Relaxed surfaces of MgBi2O6 (P42/mnm)

Miller indices refer to the conventional cell with roughly a = 4.8 Å, c = 9.7 Å. A slab's termination, or an adsorbate's site, needn't be the most stable one. Unless it was free, the lattice is the bulk crystal's, which may come from another functional.

A (110) slab (12 Bi, 6 Mg and 36 O atoms), relaxed in r2SCAN with the first 21 atoms held:
54
Lattice="6.8486 0 0 0 9.7608 0 0 0 24.7329" pbc="T T F"
O 3.424 0 10.681
O 3.424 3.264 10.654
O 3.424 6.497 10.654
O 0 0 11.414
O 0 3.264 11.441
O 0 6.497 11.441
Mg 3.424 0 12.76
Bi 0 1.63 12.76
O 2.106 1.616 12.76
O 4.743 1.616 12.76
Bi 3.424 3.25 12.76
Mg 0 4.88 12.76
O 2.079 4.88 12.76
O 4.77 4.88 12.76
Bi 3.424 6.511 12.76
Bi 0 8.131 12.76
O 2.106 8.144 12.76
O 4.743 8.144 12.76
O 0 0 14.106
O 0 3.264 14.079
O 0 6.497 14.079
O 0 2.125 6.403
O 0 3.231 6.913
O 3.424 9.759 7.948
O 3.424 3.229 8.03
O 3.424 6.54 8.02
Bi 3.424 1.632 9.237
O 1.323 4.916 9.153
Mg 3.424 4.89 9.198
O 5.525 4.916 9.153
Bi 3.424 8.128 9.228
O 1.265 8.157 9.193
O 5.583 8.157 9.193
O 1.284 1.564 9.265
O 5.564 1.564 9.265
Bi 0 3.209 9.346
Bi 0 6.532 9.404
Mg 0 9.757 9.419
O 3.424 6.486 14.82
O 3.424 3.242 14.917
O 3.424 9.756 14.957
Mg 0 0.05 16.097
Bi 0 3.235 16.13
Mg 3.424 4.948 16.117
Bi 3.424 8.028 16.189
Bi 3.424 1.651 16.26
Bi 0 6.585 16.279
O 1.378 8.374 16.442
O 5.47 8.374 16.442
O 1.242 1.619 16.451
O 5.606 1.619 16.451
O 1.426 4.646 16.525
O 5.422 4.646 16.525
O 3.424 6.499 17.453

A (201) slab (20 Bi, 10 Mg and 60 O atoms), relaxed in r2SCAN:
90
Lattice="4.8427 0 0 0 20.1132 0 0 0 26.0672" pbc="T T F"
O 0.591 0.072 7.147
O 1.781 5.971 7.176
Bi 0.014 12.443 7.263
O 4.783 18.99 7.284
O 3.636 10.893 7.612
O 3.492 2.626 8.018
O 1.437 9.098 7.977
Mg 2.491 4.278 8.062
Bi 4.839 15.857 8.085
O 3.838 14.01 8.323
O 1.007 0.502 8.391
Bi 2.272 7.282 8.58
O 1.387 12.23 8.788
O 3.542 5.647 9.074
O 1.024 3.89 9.324
Bi 2.439 10.417 9.252
O 3.787 17.151 9.298
Mg 4.668 18.945 9.285
O 1.472 15.422 9.472
Bi 4.659 2.105 9.552
O 3.477 8.62 9.705
Mg 2.422 13.587 9.983
O 3.726 0.264 10.182
O 1.027 6.957 10.18
O 1.428 18.501 10.304
O 3.422 11.819 10.458
Bi 4.825 5.173 10.616
O 0.989 10.055 10.76
Bi 2.406 16.74 10.899
O 3.789 3.392 11.024
O 1.334 1.643 11.072
O 3.408 14.938 11.209
Mg 4.823 8.31 11.306
O 0.969 13.247 11.451
Bi 2.284 19.982 11.648
O 3.86 6.563 11.864
Bi 0.01 11.432 11.996
O 1.377 4.793 12.128
O 3.371 18.165 12.098
O 0.902 16.404 12.287
Mg 2.331 2.992 12.427
O 3.838 9.666 12.513
O 1.401 7.981 12.824
Bi 4.82 14.574 12.763
O 3.234 1.215 12.984
O 0.813 19.554 13.084
O 3.823 12.788 13.243
Bi 2.398 6.195 13.304
O 1.416 11.103 13.554
Mg 4.753 17.777 13.64
O 3.323 4.365 13.78
O 3.798 15.976 13.939
O 0.95 2.604 13.969
Bi 2.431 9.338 14.071
O 1.439 14.206 14.204
Bi 4.706 0.787 14.419
O 3.39 7.522 14.616
Mg 2.402 12.459 14.762
O 0.986 5.831 14.858
O 1.367 17.377 15.043
O 3.755 19.126 14.995
Bi 4.827 4.029 15.168
O 3.41 10.714 15.307
Bi 2.404 15.596 15.452
O 1.001 8.95 15.609
O 3.849 2.269 15.763
O 1.305 0.392 15.885
O 3.448 13.812 15.887
Mg 0 7.182 16.084
O 1.056 12.149 16.363
Bi 2.238 18.664 16.515
O 3.893 5.347 16.596
O 3.446 16.879 16.743
Mg 2.247 1.824 16.782
O 1.365 3.618 16.769
Bi 0.018 10.352 16.815
O 1.12 15.122 16.993
O 3.808 8.54 17.279
Bi 4.693 13.487 17.487
O 3.428 0.154 17.676
O 1.416 6.759 17.745
Bi 2.418 4.912 17.982
Mg 0.07 16.491 18.006
O 1.071 18.143 18.049
O 3.858 11.671 18.091
O 1.215 9.876 18.455
O 2.362 1.779 18.783
Bi 2.436 8.326 18.804
O 3.012 0.584 18.92
O 4.202 14.798 18.891

A (213) slab (24 Bi, 12 Mg and 72 O atoms), relaxed in r2SCAN:
108
Lattice="10.8286 0 0 -2.1657 11.7254 0 0 0 24.5944" pbc="T T F"
O 6.63 11.057 7.048
O 3.55 3.872 7.115
O 0.12 7.037 7.116
O 1.242 6.266 7.518
O 7.909 10.369 7.605
O 5.904 2.214 7.719
Bi 8.627 6.332 7.744
O 9.271 2.535 7.766
Bi 4.331 10.257 7.757
Bi 5.327 4.284 7.925
O 5.216 6.357 7.924
O 0.846 10.343 7.923
Mg 2.449 2.559 8.039
O 1.147 0.921 8.106
O 7.396 4.595 8.111
Mg 1.186 8.457 8.06
Bi 9.934 0.751 8.171
O 3.143 8.524 8.215
O 5.616 9.085 8.948
O 9.803 5.189 9.03
O 3.5 1.319 9.141
O 1.438 3.505 9.406
O 7.986 7.437 9.406
Mg 8.638 3.576 9.483
Bi 4.389 7.452 9.523
Mg 7.552 9.476 9.548
O 3.714 11.287 9.466
Bi 0.142 11.359 9.481
Bi 5.504 1.618 9.64
Bi 1.005 5.574 9.586
O 0.711 7.658 9.815
O 5.031 3.677 9.88
O 7.193 11.503 9.865
O 3.093 5.871 10.025
O -1.261 9.823 10.03
O 7.496 1.99 10.15
O 9.963 2.436 10.727
O 5.588 6.372 10.874
O 1.289 10.303 10.935
O 1.455 0.755 11.131
O 7.984 4.656 11.223
O 3.718 8.603 11.241
Bi 1.106 2.82 11.405
Mg 4.306 4.805 11.416
Bi 7.603 6.723 11.356
Bi -0.04 8.75 11.413
Mg 3.261 10.635 11.433
Bi 8.683 0.941 11.497
O 7.173 8.785 11.476
O 5.121 0.952 11.581
O 0.685 4.9 11.555
O 3.101 3.18 11.918
O -1.237 7.094 11.9
O 5.235 11.021 11.894
O 5.569 3.706 12.694
O 1.23 7.621 12.676
O 7.759 11.505 12.7
O 3.647 5.9 13.039
O -0.789 9.848 13.013
O 7.987 2.015 13.118
Bi 6.477 9.859 13.097
Mg 1.07 0.166 13.162
Bi 4.372 2.05 13.182
Bi 7.557 4.077 13.238
Mg 0.025 5.995 13.178
Bi 3.225 7.98 13.189
O 0.614 2.197 13.353
O 7.176 6.145 13.371
O 2.876 10.046 13.463
O 3.042 0.497 13.66
O 9.572 4.428 13.72
O 5.197 8.365 13.867
O 7.664 8.81 14.444
O 5.593 0.977 14.565
O 1.238 4.929 14.569
O -0.7 7.124 14.714
O 5.802 11.022 14.729
O 3.62 3.142 14.779
Mg 7.608 1.324 15.047
Bi 3.327 5.227 15.009
Bi -1.172 9.182 14.954
Bi -0.058 3.349 15.071
Mg 6.522 7.225 15.111
O -1.549 11.239 15.128
Bi 2.023 11.166 15.113
O 7.174 3.363 15.188
O 2.894 7.296 15.188
O 0.831 9.481 15.453
O 9.544 1.716 15.646
O 5.357 5.612 15.564
O 1.188 2.276 16.379
Bi 5.226 10.049 16.424
Mg 3.145 2.343 16.534
O 7.764 6.206 16.483
O 3.185 9.88 16.489
Mg 1.882 8.241 16.555
O 3.485 0.458 16.671
O 9.944 4.443 16.671
Bi -0.996 6.517 16.669
Bi 0 0.543 16.837
O 5.889 8.265 16.828
Bi 6.533 4.469 16.85
O -1.573 8.587 16.875
O 7.251 0.432 16.989
O 3.089 4.535 17.077
O 4.211 3.764 17.479
O 0.781 6.928 17.48
O 6.365 11.469 17.546

A (100) slab (12 Bi, 6 Mg and 36 O atoms), relaxed in r2SCAN:
54
Lattice="4.8427 0 0 0 9.7608 0 0 0 28.4697" pbc="T T F"
O 0.699 1.664 7.115
O 0.872 4.88 7.098
O 0.699 8.096 7.115
Mg 0.088 0 8.165
Bi 0.121 3.235 8.167
Bi 0.121 6.526 8.167
O 3.801 4.88 8.942
O 3.804 1.636 9.035
O 3.804 8.125 9.035
O 1.447 0 9.674
O 1.477 3.294 9.714
O 1.477 6.467 9.714
Bi 2.451 1.631 10.606
Mg 2.465 4.88 10.607
Bi 2.451 8.13 10.606
O 3.412 0 11.547
O 3.416 3.275 11.508
O 3.416 6.486 11.508
O 0.977 1.622 12.1
O 1.003 4.88 12.095
O 0.977 8.139 12.1
Mg 0.031 0 13.018
Bi 0.031 3.254 13.026
Bi 0.031 6.507 13.026
O 3.934 1.619 13.944
O 3.934 8.142 13.944
O 3.916 4.88 13.976
O 1.494 0 14.494
O 1.513 3.261 14.526
O 1.513 6.499 14.526
Bi 2.452 1.626 15.443
Bi 2.452 8.134 15.443
Mg 2.452 4.88 15.452
O 3.424 0 16.374
O 3.398 3.259 16.37
O 3.398 6.502 16.37
O 0.991 4.88 16.923
O 0.994 1.606 16.961
O 0.994 8.155 16.961
Mg 0.043 0 17.862
Bi 0.03 3.25 17.864
Bi 0.03 6.511 17.864
O 3.898 1.586 18.755
O 3.868 4.88 18.796
O 3.898 8.174 18.755
O 1.382 3.245 19.434
O 1.382 6.516 19.434
O 1.38 0 19.527
Bi 2.542 1.646 20.303
Mg 2.509 4.88 20.304
Bi 2.542 8.115 20.303
O 3.293 0 21.372
O 3.12 3.216 21.355
O 3.12 6.545 21.355
